Relaxed surfaces of ScPt12B6 (Cmc21)

Miller indices refer to the conventional cell with roughly a = 10.6 Å, b = 8.2 Å, c = 12.0 Å. A slab's termination, or an adsorbate's site, needn't be the most stable one. Unless it was free, the lattice is the bulk crystal's, which may come from another functional.

A (132) slab (60 B, 120 Pt and 10 Sc atoms), relaxed in r2SCAN with the first 76 atoms held:
190
Lattice="13.4383 0 0 -4.8156 15.5753 0 0 0 28.5209" pbc="T T F"
Sc -0.397 2.041 11.859
Pt 7.09 6.844 11.853
Pt 9.345 12.189 11.944
Pt -0.825 15.203 11.866
B -3.192 15.021 12.016
Pt 9.133 1.834 12.134
Pt 3.935 11.562 12.124
B 7.216 2.843 12.172
Pt 6.565 12.452 12.232
B -0.014 7.983 12.321
Pt 3.599 6.569 12.384
Pt -2.069 8.864 12.367
Pt 11.047 3.97 12.537
Pt 3.584 3.563 12.71
B 5.762 10.414 12.712
B 4.211 1.527 12.976
B 8.485 5.638 12.994
Pt -1.637 11.462 13.035
B 6.911 14.5 12.992
B -0.664 13.399 13.057
Pt 2.081 1.188 13.218
B 5.509 6.734 13.199
Pt 1.306 14.179 13.38
B -0.768 4.897 13.455
Pt 1.525 11.295 13.632
Pt 0.976 6.499 13.68
Pt 4.045 13.783 13.685
Pt -2.691 13.864 13.67
Pt 5.899 2.485 13.841
Pt 9.022 8.586 13.756
Sc 3.2 8.991 13.844
B 10.169 2.474 13.93
Pt 0.982 3.693 13.88
B 2.653 5.077 13.914
Pt 6.132 8.672 13.939
Pt 8.365 3.748 14.047
Pt 10.605 0.379 14.102
Pt 8.518 15.362 14.083
Pt 7.807 0.611 14.32
Pt -0.108 8.97 14.333
Sc 8.942 11.383 14.327
Pt 10.062 5.956 14.411
B -2.475 8.788 14.483
Pt 4.652 5.329 14.592
Pt 5.034 11.176 14.601
B 3.117 12.185 14.639
Pt 7.281 6.219 14.699
B 0.703 1.75 14.788
Pt 12.086 2.631 14.834
Pt 4.316 0.336 14.851
Pt 6.948 13.312 15.004
B 6.479 4.181 15.179
Pt -0.515 12.905 15.177
B 0.112 10.869 15.443
Pt -0.921 5.229 15.502
B 0.052 7.166 15.524
B 7.628 8.267 15.459
B 4.386 14.981 15.461
B 6.226 0.501 15.667
Pt -2.018 10.531 15.685
Pt 2.023 7.945 15.847
B 8.572 14.239 15.922
Pt 1.692 0.266 16.147
Pt 2.242 5.062 16.099
Pt -1.975 7.631 16.137
Pt 9.738 2.352 16.223
Pt 4.762 7.55 16.153
Sc 3.916 2.758 16.311
Pt 1.801 11.828 16.308
Pt -3.117 13.035 16.347
Pt 6.849 2.439 16.406
B 6.071 11.817 16.397
B -1.445 14.419 16.381
Pt 4.266 13.09 16.514
Pt 9.235 9.129 16.55
Pt 6.506 9.722 16.569
Pt 6.617 3.55 7.845
Pt 6.771 0.405 7.932
Pt 0.478 13.657 8.529
Pt 4.179 0.571 8.58
B 8.484 3.937 8.569
B 2.441 14.136 8.555
B 2.504 1.739 8.743
B 9.694 11.443 8.723
Pt 0.983 3.246 8.759
Pt 3.986 3.323 8.788
B 12.46 2.851 8.857
Pt 4.835 7.945 8.86
Pt 7.694 10.67 8.914
B 5.771 1.944 8.998
Pt -0.994 5.086 9
Pt 9.44 5.688 9.032
Pt 4.291 14.906 9.032
Pt 8.914 13.29 9.116
Sc 6.484 5.879 9.187
Pt 3.043 5.823 9.349
Pt 6.09 12.855 9.256
Pt 10.462 3.216 9.354
Pt -1.938 12.487 9.386
B 7.247 14.483 9.38
B 0.963 5.538 9.45
Pt 11.774 0.947 9.565
Pt 7.991 2.12 9.649
B 6.526 8.875 9.568
Sc -1.675 7.786 9.672
Pt 8.428 8.084 9.669
Pt 2.845 12.588 9.897
B -0.896 14.392 9.859
Pt -2.849 15.222 9.853
Pt -3.022 10.056 10.055
B 9.782 1.132 10.16
Pt 2.753 9.67 10.347
B 10.915 5.05 10.479
Pt 1.171 7.488 10.527
B 3.418 7.672 10.469
B 7.762 11.948 10.526
B 3.569 4.216 10.619
Pt 2.325 2.142 10.778
B 4.696 13.012 10.778
B -1.464 11.18 10.935
Pt 5.639 1.863 11.159
Pt 8.232 4.399 11.248
Pt 0.209 9.869 11.243
Pt 0.19 12.644 11.209
Pt 5.507 4.714 11.259
Sc 2.471 15.157 11.301
Pt 1.498 4.657 11.352
Pt 5.194 8.79 11.362
B 1.887 11.24 11.441
Pt 8.26 14.876 11.362
B 9.392 8.673 11.478
Pt 5.378 14.889 11.513
Pt -0.803 5.987 11.626
Pt 9.952 6.612 11.653
Pt 7.662 10.014 11.66
Pt 0.687 2.755 16.825
Pt 3.673 9.957 16.78
Sc 9.714 5.127 16.853
B 11.695 2.679 16.961
Pt 5.805 4.971 17.011
Pt 0.549 14.636 17.023
Pt 5.926 15.215 16.999
B 3.86 5.952 17.129
Pt 3.155 15.564 17.068
B 9.942 11.083 17.183
Pt 0.378 9.713 17.295
Pt 7.988 11.995 17.412
Pt 7.583 7.241 17.56
Pt 0.163 6.714 17.712
B 2.444 13.43 17.72
B 0.88 4.714 17.79
B 0.726 0.95 18.041
B 8.313 2.167 17.963
B 5.184 8.727 17.98
Pt 8.442 14.615 17.963
Pt -1.18 4.261 18.263
B 9.436 7.852 18.35
Pt -2.289 9.427 18.336
Pt 2.687 1.63 18.392
B 2.192 9.997 18.368
Pt 12.13 1.396 18.472
Pt -1.993 14.481 18.498
Pt 5.485 11.681 18.573
Pt 2.558 5.709 18.743
Sc -0.115 12.059 18.743
Pt 5.41 1.292 18.804
Pt 4.277 3.681 18.8
B 6.874 5.544 18.756
Pt 9.959 2.964 19.033
Pt 5.081 6.804 18.985
Pt 11.208 6.784 18.996
Pt -2.863 12 19.008
Pt 7.059 3.518 19.068
B -0.626 8.277 19.052
Pt 2.772 11.875 19.139
Sc 4.806 14.28 19.085
B -0.204 15.055 19.108
B 7.394 11.107 19.179
B 10.648 4.829 19.488
Pt 8.791 5.721 19.538
Pt 6.658 9.23 19.515
Pt 1.741 14.338 19.455
Pt 1.362 8.492 19.593
Pt 3.929 9.342 19.56
Pt 8.154 0.997 19.652
B 3.148 7.442 19.755
B -3.062 10.216 20.202
Pt 9.214 8.404 20.269
Pt -0.909 10.062 20.399
Pt 8.539 10.913 20.803
